Relaxed surfaces of Ti9Si12Se2S (I-4m2)

Miller indices refer to the conventional cell with roughly a = 3.5 Å, c = 116.3 Å. A slab's termination, or an adsorbate's site, needn't be the most stable one. Unless it was free, the lattice is the bulk crystal's, which may come from another functional.

A (112) slab (10 S, 20 Se, 120 Si and 90 Ti atoms), relaxed in r2SCAN with the first 88 atoms held:
240
Lattice="4.9745 0 0 0 58.2169 0 0 0 26.9523" pbc="T T F"
Si 2.487 2.807 11.285
Ti 0 3.459 11.313
Si 1.244 32.544 11.312
Si 3.731 32.557 11.312
Ti 2.487 7.466 11.484
Se 0 8.417 11.525
Si 1.244 36.761 11.492
Ti 3.731 37.315 11.516
Se 2.487 10.468 11.612
Ti 1.244 39.331 11.602
Si 3.731 39.886 11.626
Ti 0 11.419 11.653
Ti 2.487 15.426 11.824
Si 1.244 44.088 11.805
Si 3.731 44.097 11.806
Si 0 16.077 11.852
Si 0 22.328 12.119
Ti 2.487 22.981 12.147
Si 1.244 52.08 12.147
Si 3.731 52.07 12.147
Ti 0 27.016 12.32
Si 3.731 56.282 12.327
Ti 3.731 0.636 12.437
S 2.487 27.819 12.354
S 0 29.654 12.433
Ti 1.244 56.837 12.35
Si 1.244 1.191 12.46
Ti 2.487 30.457 12.467
Si 1.244 5.403 12.64
Si 3.731 5.393 12.64
Ti 0 34.493 12.64
Si 2.487 35.145 12.668
Si 2.487 41.396 12.935
Si 1.244 13.376 12.981
Si 3.731 13.385 12.982
Ti 0 42.047 12.963
Ti 2.487 46.054 13.134
Si 1.244 17.587 13.161
Ti 3.731 18.142 13.185
Se 0 47.005 13.175
Ti 1.244 20.158 13.271
Si 3.731 20.712 13.295
Se 2.487 49.056 13.262
Ti 0 50.007 13.303
Si 1.244 24.916 13.475
Si 3.731 24.929 13.475
Ti 2.487 54.014 13.474
Si 0 54.666 13.502
Si 0 2.7 13.77
Ti 2.487 3.353 13.798
Si 3.731 32.437 13.797
Si 1.244 32.451 13.797
Ti 0 7.359 13.969
Se 2.487 8.311 14.01
Si 3.731 36.655 13.977
Ti 1.244 37.209 14.001
Se 0 10.361 14.097
Ti 2.487 11.313 14.138
Ti 3.731 39.225 14.087
Si 1.244 39.78 14.111
Ti 0 15.32 14.309
Si 2.487 15.971 14.337
Si 1.244 43.991 14.291
Si 3.731 43.981 14.29
Si 2.487 22.222 14.604
Ti 0 22.874 14.632
Si 1.244 51.964 14.632
Si 3.731 51.974 14.632
Ti 2.487 26.909 14.805
S 0 27.713 14.839
Si 1.244 56.176 14.812
Ti 3.731 56.731 14.835
Ti 1.244 0.529 14.922
Si 3.731 1.084 14.945
S 2.487 29.548 14.918
Ti 0 30.351 14.952
Si 1.244 5.287 15.125
Si 3.731 5.297 15.125
Ti 2.487 34.386 15.125
Si 0 35.039 15.153
Si 0 41.289 15.42
Ti 2.487 41.941 15.448
Si 1.244 13.279 15.467
Si 3.731 13.269 15.466
Si 3.731 17.481 15.646
Ti 0 45.947 15.619
Ti 1.244 18.036 15.67
Se 2.487 46.899 15.66
Si 3.624 56.503 7.219
Si 1.286 1.479 7.36
S 2.474 27.917 7.443
S 4.962 29.905 7.506
Ti 1.213 57.169 7.529
Ti 3.714 0.803 7.588
Si 2.411 35.345 7.581
Si 3.721 5.515 7.739
Si 1.221 5.542 7.754
Ti 4.957 27.323 7.819
Ti 4.922 34.72 7.819
Si 2.563 41.616 7.845
Ti 2.476 30.446 7.946
Si 1.262 13.655 8.101
Si 3.739 13.687 8.089
Si 1.193 17.738 8.056
Ti 0.052 42.22 8.13
Se 0.005 47.14 8.055
Se 2.492 49.363 8.141
Si 3.813 20.919 8.181
Ti 3.739 18.388 8.344
Si 0.021 54.891 8.294
Ti 1.262 20.246 8.443
Si 4.922 3.115 8.452
Si 1.241 25.086 8.503
Si 3.712 25.089 8.467
Ti 2.492 46.406 8.497
Ti 0.008 50.049 8.645
Ti 2.502 54.371 8.583
Si 3.728 36.917 8.744
Ti 2.45 3.488 8.849
Si 1.238 32.644 8.771
Si 3.714 32.634 8.777
Se 2.489 8.469 8.929
Si 1.247 39.958 8.878
Se 4.972 10.637 9.022
Si 2.534 16.013 9.001
Ti 0 7.526 9.107
Ti 1.236 37.376 9.064
Ti 3.739 39.474 9.155
Ti 2.486 11.564 9.281
Si 2.466 22.478 9.341
Si 1.257 44.225 9.257
Si 3.738 44.217 9.254
Ti 0.031 15.613 9.367
Si 1.247 52.186 9.533
Si 3.73 52.187 9.574
Ti 4.962 22.999 9.656
Ti 1.288 0.723 9.941
Si 1.19 56.346 9.874
Ti 3.685 56.972 9.856
Si 3.807 1.382 9.981
Ti 2.481 27.092 9.956
S 4.968 27.933 10.033
S 2.48 29.716 10.109
Ti 4.969 30.55 10.085
Si 1.236 5.48 10.175
Si 3.731 5.489 10.162
Ti 2.469 34.625 10.175
Si 4.93 35.307 10.201
Si 1.249 13.51 10.518
Si 3.729 13.503 10.505
Si 0.043 41.445 10.459
Ti 2.504 42.121 10.491
Si 3.648 17.603 10.677
Ti 1.187 18.269 10.696
Ti 0.003 46.175 10.697
Ti 3.786 20.217 10.777
Si 1.319 20.872 10.831
Se 2.49 47.172 10.773
Ti 2.489 50.113 10.849
Se 0.003 49.105 10.853
Si 1.238 25 10.963
Si 3.733 24.986 10.959
Ti 4.973 54.144 10.976
Si 2.486 54.749 11.035
Ti 3.702 20.047 15.81
Si 1.22 20.607 15.768
Se 0.009 48.927 15.764
Ti 2.497 49.864 15.82
Si 1.239 24.813 16.004
Si 3.722 24.8 16
Ti 0.019 53.938 15.962
Si 2.531 54.636 15.981
Si 2.442 2.528 16.243
Ti 4.955 3.206 16.27
Si 1.24 32.359 16.28
Si 3.729 32.369 16.265
Ti 2.483 7.268 16.408
Se 4.972 8.268 16.415
Se 2.486 10.197 16.498
Si 1.33 36.468 16.451
Ti 3.796 37.146 16.485
Ti 0 11.195 16.576
Ti 1.175 39.081 16.569
Si 3.642 39.758 16.592
Ti 2.501 15.249 16.783
Si 0.041 15.925 16.814
Si 1.25 43.848 16.755
Si 3.731 43.853 16.766
Si 4.924 22.08 17.064
Ti 2.462 22.696 17.074
Ti 4.97 26.872 17.093
Si 1.252 51.888 17.078
Si 3.75 51.879 17.084
S 2.488 27.632 17.313
Ti 2.491 30.262 17.253
Ti 1.248 56.539 17.315
Ti 3.719 0.428 17.369
S 0.007 29.463 17.393
Ti 4.941 34.38 17.592
Si 3.733 56.048 17.587
Si 1.239 0.906 17.682
Si 1.228 5.2 17.679
Si 3.721 5.192 17.678
Ti 0.028 41.733 17.908
Si 1.252 13.145 18.018
Si 3.734 13.152 18.019
Si 2.44 34.758 17.995
Ti 2.493 45.775 17.994
Ti 3.732 17.899 18.116
Ti 1.222 20.016 18.212
Ti 0.031 49.87 18.169
Si 2.529 41.332 18.283
Se 0.008 46.706 18.251
Ti 2.5 53.818 18.323
Si 1.239 17.419 18.394
Se 2.522 48.958 18.376
Si 3.713 20.467 18.54
Si 1.245 24.738 18.485
Si 3.706 24.733 18.497
Ti 2.432 3.101 18.629
Ti 4.968 7.312 18.619
Si 1.23 32.337 18.705
Si 3.72 32.282 18.683
Si 0.049 54.288 18.678
Ti 2.487 10.961 18.775
Ti 1.241 37.08 18.838
Si 4.894 2.467 18.859
Ti 3.728 38.942 18.919
Se 2.482 8.004 19.123
Ti 0.043 15.155 19.143
Si 3.786 36.406 19.074
Se 4.973 10.226 19.216
Si 1.184 39.592 19.213
Si 1.265 43.686 19.174
Si 3.742 43.663 19.183
Si 2.552 15.752 19.428
Ti 4.922 22.649 19.447
Si 1.295 51.804 19.494
Si 3.795 51.94 19.507
Si 2.416 22.102 19.675

A (112) slab (10 S, 20 Se, 120 Si and 90 Ti atoms), relaxed in r2SCAN with the first 88 atoms held:
240
Lattice="4.9745 0 0 0 58.2169 0 0 0 26.8575" pbc="T T F"
Si 1.244 5.615 11.191
Si 3.731 5.606 11.19
Ti 0 34.705 11.19
Si 2.487 35.357 11.218
Si 1.244 13.588 11.532
Si 3.731 13.598 11.532
Si 2.487 41.608 11.485
Ti 0 42.259 11.513
Si 1.244 17.8 11.712
Ti 3.731 18.355 11.736
Ti 2.487 46.266 11.684
Se 0 47.218 11.725
Ti 1.244 20.37 11.822
Si 3.731 20.924 11.845
Se 2.487 49.268 11.813
Ti 0 50.22 11.853
Si 1.244 25.129 12.025
Si 3.731 25.142 12.026
Ti 2.487 54.227 12.025
Si 0 54.879 12.053
Si 0 2.913 12.32
Ti 2.487 3.565 12.348
Si 3.731 32.65 12.347
Si 1.244 32.663 12.347
Ti 0 7.572 12.519
Si 3.731 36.868 12.527
Se 2.487 8.523 12.56
Se 0 10.574 12.648
Ti 1.244 37.421 12.551
Ti 3.731 39.437 12.637
Ti 2.487 11.526 12.688
Si 1.244 39.992 12.661
Si 1.244 44.204 12.841
Si 3.731 44.194 12.84
Ti 0 15.532 12.86
Si 2.487 16.184 12.887
Si 2.487 22.435 13.155
Ti 0 23.087 13.183
Si 1.244 52.177 13.182
Si 3.731 52.186 13.182
Ti 2.487 27.122 13.355
S 0 27.925 13.39
Si 1.244 56.389 13.362
Ti 3.731 56.944 13.386
Ti 1.244 0.742 13.472
Si 3.731 1.297 13.496
S 2.487 29.76 13.468
Ti 0 30.564 13.502
Si 1.244 5.499 13.675
Si 3.731 5.509 13.676
Ti 2.487 34.599 13.675
Si 0 35.251 13.703
Si 1.244 13.492 14.017
Si 3.731 13.482 14.017
Si 0 41.502 13.97
Ti 2.487 42.153 13.998
Si 3.731 17.693 14.197
Ti 1.244 18.248 14.22
Ti 0 46.16 14.169
Se 2.487 47.112 14.21
Ti 3.731 20.264 14.307
Si 1.244 20.818 14.33
Se 0 49.162 14.298
Ti 2.487 50.114 14.338
Si 1.244 25.036 14.511
Si 3.731 25.022 14.51
Ti 0 54.12 14.51
Si 2.487 54.773 14.538
Si 2.487 2.807 14.805
Ti 0 3.459 14.833
Si 1.244 32.544 14.832
Si 3.731 32.557 14.832
Ti 2.487 7.466 15.004
Se 0 8.417 15.045
Si 1.244 36.761 15.012
Ti 3.731 37.315 15.036
Se 2.487 10.468 15.132
Ti 1.244 39.331 15.122
Si 3.731 39.886 15.146
Ti 0 11.419 15.173
Ti 2.487 15.426 15.345
Si 1.244 44.088 15.325
Si 3.731 44.097 15.326
Si 0 16.077 15.372
Si 0 22.328 15.64
Ti 2.487 22.981 15.668
Si 1.244 52.08 15.667
Si 3.731 52.07 15.667
Si 0.087 3.133 7.231
Se 2.49 8.655 7.444
Si 3.672 37.055 7.427
Ti 2.545 3.722 7.521
Se 4.973 10.875 7.537
Si 1.253 32.948 7.451
Si 3.742 32.896 7.467
Si 1.303 40.243 7.561
Ti 1.243 37.708 7.721
Si 2.413 16.395 7.797
Ti 3.733 39.57 7.799
Ti 0.005 7.915 7.883
Si 3.723 44.303 7.937
Ti 2.485 11.568 8.04
Ti 4.923 15.772 8.029
Si 1.228 44.329 7.951
Si 2.562 22.667 8.071
Si 3.742 1.466 8.247
Si 1.266 52.47 8.296
Si 3.743 52.463 8.29
Si 1.186 56.561 8.252
Ti 0.051 23.265 8.358
Si 0.044 35.33 8.374
S 0 28.099 8.459
S 2.482 29.993 8.538
Ti 3.715 57.152 8.537
Ti 1.256 0.926 8.555
Si 1.253 5.726 8.64
Si 3.746 5.735 8.641
Si 4.934 41.898 8.637
Ti 4.97 30.768 8.746
Ti 2.518 34.901 8.729
Ti 2.489 27.496 8.845
Si 1.238 13.686 8.979
Si 3.719 13.677 8.981
Si 3.728 17.96 8.968
Ti 2.46 42.268 9.044
Si 1.246 21.002 9.096
Se 2.491 47.27 9.129
Se 0.001 49.433 9.224
Si 2.512 54.81 9.184
Ti 1.236 18.42 9.285
Ti 0.003 46.319 9.307
Ti 3.737 20.517 9.374
Si 3.736 25.248 9.488
Si 1.256 25.257 9.493
Ti 2.487 50.362 9.481
Ti 0.012 54.414 9.563
Si 2.532 2.933 9.842
Ti 0.018 3.628 9.878
Si 1.245 32.781 9.868
Si 3.732 32.791 9.883
Si 1.158 36.894 10.047
Ti 2.49 7.689 10.082
Ti 3.667 37.569 10.069
Se 0.001 8.687 10.159
Se 2.487 10.613 10.243
Ti 1.312 39.508 10.151
Si 3.82 40.183 10.186
Ti 4.973 11.613 10.25
Ti 2.471 15.669 10.39
Si 4.932 16.345 10.416
Si 1.24 44.276 10.373
Si 3.733 44.285 10.361
Si 0.043 22.482 10.683
Ti 2.504 23.159 10.718
Si 1.244 52.31 10.716
Si 3.727 52.303 10.707
Si 3.643 56.399 10.873
Ti 1.19 57.042 10.873
Ti 3.755 0.806 10.954
Si 1.253 1.383 11.029
Ti 0.002 27.239 10.962
S 0 29.871 11.041
Ti 2.484 30.668 11.032
S 2.488 28.059 11.066
Ti 4.971 27.017 15.826
S 2.487 27.814 15.816
S 0.001 29.626 15.792
Si 3.74 56.303 15.829
Ti 2.489 30.446 15.895
Ti 1.268 56.88 15.903
Ti 3.677 0.643 15.985
Si 1.156 1.287 15.984
Si 3.732 5.375 16.141
Ti 0.017 34.527 16.139
Si 1.24 5.383 16.151
Si 2.53 35.203 16.175
Si 2.445 41.34 16.441
Si 1.246 13.401 16.496
Si 3.727 13.409 16.484
Ti 4.958 42.017 16.467
Ti 2.486 46.072 16.607
Se 0 47.073 16.614
Si 1.333 17.502 16.672
Ti 3.799 18.178 16.706
Se 2.488 48.998 16.699
Ti 1.179 20.116 16.789
Si 3.645 20.791 16.81
Ti 0.003 49.997 16.776
Si 1.245 24.895 16.974
Si 3.732 24.904 16.99
Ti 2.505 54.057 16.979
Si 0.044 54.753 17.015
Ti 2.499 3.271 17.295
Ti 0 7.323 17.377
Si 1.248 32.438 17.37
Si 3.743 32.429 17.365
Ti 1.25 37.168 17.483
Se 2.488 8.252 17.633
Ti 2.491 11.366 17.55
Ti 3.724 39.266 17.572
Si 0.024 2.876 17.674
Se 0.004 10.416 17.728
Ti 4.948 15.418 17.814
Si 3.733 36.684 17.761
Si 1.241 39.725 17.89
Si 1.232 44.008 17.876
Si 3.725 44 17.879
Ti 0.002 30.189 18.013
Ti 0.031 22.785 18.128
Ti 2.483 26.917 18.112
Si 2.446 15.788 18.221
Si 1.259 51.95 18.217
Si 3.74 51.96 18.218
Ti 1.228 0.534 18.32
S 4.969 27.693 18.32
Ti 3.744 56.76 18.302
S 2.488 29.587 18.399
Si 2.531 22.355 18.484
Ti 2.538 34.42 18.5
Si 3.673 1.125 18.606
Si 1.255 5.223 18.568
Si 3.753 5.215 18.562
Si 1.255 56.22 18.611
Si 0.075 35.018 18.786
Ti 2.436 41.914 18.828
Ti 4.972 46.118 18.818
Si 1.236 13.383 18.92
Si 3.715 13.357 18.906
Ti 2.492 49.77 18.975
Ti 1.246 18.116 19.059
Ti 3.73 19.978 19.136
Si 4.9 41.29 19.061
Si 3.791 17.442 19.297
Se 2.486 46.81 19.321
Ti 0.058 53.964 19.336
Si 1.184 20.631 19.431
Si 3.741 24.738 19.406
Si 1.255 24.79 19.391
Se 0.003 49.031 19.414
Si 2.575 54.552 19.627
